Relaxed surfaces of Co5ZnGa4 (P4/mmm)

Miller indices refer to the conventional cell with roughly a = 2.9 Å, c = 14.2 Å. A slab's termination, or an adsorbate's site, needn't be the most stable one. Unless it was free, the lattice is the bulk crystal's, which may come from another functional.

A (110) slab (50 Co, 40 Ga and 10 Zn atoms), relaxed in r2SCAN:
100
Lattice="8.1503 0 0 -4.0751 14.0894 0 0 0 22.1627" pbc="T T F"
Ga 1.88 4.211 6.837
Ga 5.955 4.211 6.837
Ga -2.195 9.878 6.837
Ga 1.88 9.878 6.837
Ga 1.863 1.399 6.868
Ga 5.938 1.399 6.868
Zn 1.898 7.045 6.922
Zn 5.973 7.045 6.922
Ga -2.212 12.69 6.868
Ga 1.863 12.69 6.868
Co -0.163 2.8 7.046
Co 3.912 2.8 7.046
Co -0.136 5.6 7.05
Co 3.939 5.6 7.05
Co -0.136 8.489 7.05
Co 3.939 8.489 7.05
Co -0.163 11.29 7.046
Co 3.912 11.29 7.046
Co 3.904 0 7.051
Co 7.979 0 7.051
Ga -0.271 1.402 9.04
Ga 3.804 1.402 9.04
Co 1.773 5.585 9.01
Co 5.848 5.585 9.01
Co -2.302 8.504 9.01
Co 1.773 8.504 9.01
Ga -0.271 12.687 9.04
Ga 3.804 12.687 9.04
Co 1.773 0 9.075
Co 5.849 0 9.075
Co 1.772 2.799 9.059
Co 5.847 2.799 9.059
Ga -0.275 4.21 9.064
Ga 3.8 4.21 9.064
Zn -0.27 7.045 9.066
Zn 3.805 7.045 9.066
Ga -0.275 9.879 9.064
Ga 3.8 9.879 9.064
Co -2.303 11.291 9.059
Co 1.772 11.291 9.059
Co 3.724 0 11.081
Co 7.8 0 11.081
Ga 1.687 1.412 11.081
Ga 5.762 1.412 11.081
Co -0.351 2.798 11.081
Co 3.724 2.798 11.081
Ga 1.687 4.245 11.081
Ga 5.762 4.245 11.081
Co -0.351 5.599 11.081
Co 3.724 5.599 11.081
Zn 1.687 7.045 11.081
Zn 5.762 7.045 11.081
Co -0.351 8.491 11.081
Co 3.724 8.491 11.081
Ga -2.388 9.845 11.081
Ga 1.687 9.845 11.081
Co -0.351 11.292 11.081
Co 3.724 11.292 11.081
Ga -2.388 12.678 11.081
Ga 1.687 12.678 11.081
Co 1.6 0 13.088
Co 5.675 0 13.088
Ga 3.644 1.402 13.123
Ga 7.72 1.402 13.123
Co 1.602 2.799 13.104
Co 5.677 2.799 13.104
Ga -0.426 4.21 13.099
Ga 3.649 4.21 13.099
Zn -0.431 7.045 13.097
Zn 3.644 7.045 13.097
Ga -0.426 9.879 13.099
Ga 3.649 9.879 13.099
Co -2.473 11.291 13.104
Co 1.602 11.291 13.104
Ga -0.431 12.687 13.123
Ga 3.644 12.687 13.123
Co 1.6 5.585 13.153
Co 5.676 5.585 13.153
Co 1.6 8.504 13.153
Co 5.676 8.504 13.153
Co 3.545 0 15.112
Co 7.62 0 15.112
Co -0.539 2.8 15.117
Co 3.536 2.8 15.117
Co -0.565 5.6 15.113
Co 3.51 5.6 15.113
Co -0.565 8.489 15.113
Co 3.51 8.489 15.113
Co -0.539 11.29 15.117
Co 3.536 11.29 15.117
Zn 1.476 7.045 15.241
Zn 5.551 7.045 15.241
Ga 1.511 1.399 15.295
Ga 5.586 1.399 15.295
Ga 1.494 4.211 15.325
Ga 5.569 4.211 15.325
Ga -2.581 9.878 15.325
Ga 1.494 9.878 15.325
Ga -2.565 12.69 15.295
Ga 1.511 12.69 15.295

A (110) slab with N added as an adsorbate (50 Co, 40 Ga, 1 N and 10 Zn atoms), relaxed in r2SCAN with the first 60 atoms held:
101
Lattice="8.1503 0 0 -4.0751 14.0894 0 0 0 22.1627" pbc="T T F"
Ga 1.863 1.399 5.618
Ga 5.938 1.399 5.618
Ga 1.88 4.211 5.587
Ga 5.955 4.211 5.587
Ga -2.195 9.878 5.587
Ga 1.88 9.878 5.587
Ga -2.212 12.69 5.618
Ga 1.863 12.69 5.618
Zn 1.898 7.045 5.672
Zn 5.973 7.045 5.672
Co 3.904 0 5.801
Co 7.979 0 5.801
Co -0.163 2.8 5.796
Co 3.912 2.8 5.796
Co -0.136 5.6 5.8
Co 3.939 5.6 5.8
Co -0.136 8.489 5.8
Co 3.939 8.489 5.8
Co -0.163 11.29 5.796
Co 3.912 11.29 5.796
Co 1.773 0 7.825
Co 5.849 0 7.825
Ga -0.271 1.402 7.79
Ga 3.804 1.402 7.79
Co 1.772 2.799 7.809
Co 5.847 2.799 7.809
Ga -0.275 4.21 7.814
Ga 3.8 4.21 7.814
Co 1.773 5.585 7.76
Co 5.848 5.585 7.76
Zn -0.27 7.045 7.816
Zn 3.805 7.045 7.816
Co -2.302 8.504 7.76
Co 1.773 8.504 7.76
Ga -0.275 9.879 7.814
Ga 3.8 9.879 7.814
Co -2.303 11.291 7.809
Co 1.772 11.291 7.809
Ga -0.271 12.687 7.79
Ga 3.804 12.687 7.79
Co 3.724 0 9.831
Co 7.8 0 9.831
Ga 1.687 1.412 9.831
Ga 5.762 1.412 9.831
Co -0.351 2.798 9.831
Co 3.724 2.798 9.831
Ga 1.687 4.245 9.831
Ga 5.762 4.245 9.831
Co -0.351 5.599 9.831
Co 3.724 5.599 9.831
Zn 1.687 7.045 9.831
Zn 5.762 7.045 9.831
Co -0.351 8.491 9.831
Co 3.724 8.491 9.831
Ga -2.388 9.845 9.831
Ga 1.687 9.845 9.831
Co -0.351 11.292 9.831
Co 3.724 11.292 9.831
Ga -2.388 12.678 9.831
Ga 1.687 12.678 9.831
Co 1.598 -0.001 11.836
Co 5.674 0.002 11.836
Co 1.598 2.795 11.847
Ga -0.428 4.217 11.838
Zn -0.44 7.045 11.824
Ga -0.427 9.872 11.839
Ga 3.636 9.879 11.85
Co 1.598 11.294 11.847
Ga 3.641 1.4 11.872
Ga 7.717 1.398 11.872
Co 5.673 2.8 11.852
Ga 3.635 4.211 11.851
Co 1.58 5.596 11.919
Co 5.669 5.585 11.919
Zn 3.634 7.045 11.854
Co 1.581 8.494 11.917
Co 5.669 8.504 11.92
Co -2.477 11.29 11.851
Ga -0.432 12.692 11.872
Ga 3.641 12.69 11.873
Co 3.553 0.004 13.866
Co -0.534 2.817 13.853
Co 3.544 2.787 13.871
Co -0.56 5.569 13.909
Co 3.523 5.581 13.871
Co -0.56 8.52 13.911
Co 3.524 8.51 13.871
Co -0.534 11.276 13.853
Co 3.544 11.301 13.872
Co 3.552 14.087 13.867
Ga 1.511 1.398 14.039
Ga 5.597 1.395 14.039
Zn 1.543 7.046 14.037
Zn 5.5 7.045 14.039
Ga -2.553 12.696 14.039
Ga 1.511 12.692 14.039
Ga 1.513 4.201 14.064
Ga 5.555 4.197 14.072
Ga -2.593 9.892 14.073
Ga 1.511 9.888 14.065
N -0.53 7.044 14.799

A (110) slab with O added as an adsorbate (50 Co, 40 Ga, 1 O and 10 Zn atoms), relaxed in r2SCAN with the first 60 atoms held:
101
Lattice="8.1503 0 0 -4.0751 14.0894 0 0 0 22.1627" pbc="T T F"
Ga 1.863 1.399 5.618
Ga 5.938 1.399 5.618
Ga 1.88 4.211 5.587
Ga 5.955 4.211 5.587
Ga -2.195 9.878 5.587
Ga 1.88 9.878 5.587
Ga -2.212 12.69 5.618
Ga 1.863 12.69 5.618
Zn 1.898 7.045 5.672
Zn 5.973 7.045 5.672
Co 3.904 0 5.801
Co 7.979 0 5.801
Co -0.163 2.8 5.796
Co 3.912 2.8 5.796
Co -0.136 5.6 5.8
Co 3.939 5.6 5.8
Co -0.136 8.489 5.8
Co 3.939 8.489 5.8
Co -0.163 11.29 5.796
Co 3.912 11.29 5.796
Co 1.773 0 7.825
Co 5.849 0 7.825
Ga -0.271 1.402 7.79
Ga 3.804 1.402 7.79
Co 1.772 2.799 7.809
Co 5.847 2.799 7.809
Ga -0.275 4.21 7.814
Ga 3.8 4.21 7.814
Co 1.773 5.585 7.76
Co 5.848 5.585 7.76
Zn -0.27 7.045 7.816
Zn 3.805 7.045 7.816
Co -2.302 8.504 7.76
Co 1.773 8.504 7.76
Ga -0.275 9.879 7.814
Ga 3.8 9.879 7.814
Co -2.303 11.291 7.809
Co 1.772 11.291 7.809
Ga -0.271 12.687 7.79
Ga 3.804 12.687 7.79
Co 3.724 0 9.831
Co 7.8 0 9.831
Ga 1.687 1.412 9.831
Ga 5.762 1.412 9.831
Co -0.351 2.798 9.831
Co 3.724 2.798 9.831
Ga 1.687 4.245 9.831
Ga 5.762 4.245 9.831
Co -0.351 5.599 9.831
Co 3.724 5.599 9.831
Zn 1.687 7.045 9.831
Zn 5.762 7.045 9.831
Co -0.351 8.491 9.831
Co 3.724 8.491 9.831
Ga -2.388 9.845 9.831
Ga 1.687 9.845 9.831
Co -0.351 11.292 9.831
Co 3.724 11.292 9.831
Ga -2.388 12.678 9.831
Ga 1.687 12.678 9.831
Co 1.603 0.003 11.833
Co 1.604 2.796 11.844
Co 5.669 2.795 11.837
Ga -0.442 4.194 11.835
Ga -0.441 9.895 11.835
Co -2.481 11.294 11.838
Co 1.604 11.293 11.844
Co 1.603 14.086 11.832
Ga 3.648 1.403 11.87
Ga 7.718 1.398 11.869
Ga 3.641 4.247 11.881
Co 1.573 5.571 11.882
Co 5.66 5.603 11.923
Zn -0.443 7.045 11.857
Zn 3.617 7.045 11.855
Co 1.573 8.518 11.884
Co 5.66 8.486 11.922
Ga 3.641 9.842 11.883
Ga -0.432 12.691 11.869
Ga 3.648 12.686 11.87
Co -0.504 5.511 13.847
Co -0.502 8.579 13.846
Co 3.575 0.001 13.861
Co 7.65 -0.001 13.861
Co -0.502 2.779 13.864
Co 3.572 2.804 13.857
Zn 1.388 7.044 13.892
Co -0.502 11.31 13.864
Co 3.573 11.287 13.857
Ga 1.544 1.394 14.033
Ga 5.616 1.398 14.036
Ga 1.527 4.186 14.045
Ga 5.602 4.181 14.046
Co 3.542 5.619 13.981
Co 3.542 8.47 13.98
Ga -2.548 9.909 14.046
Ga 1.53 9.903 14.046
Ga -2.534 12.692 14.036
Ga 1.544 12.696 14.032
Zn 5.776 7.046 14.065
O 4.027 7.045 15.024
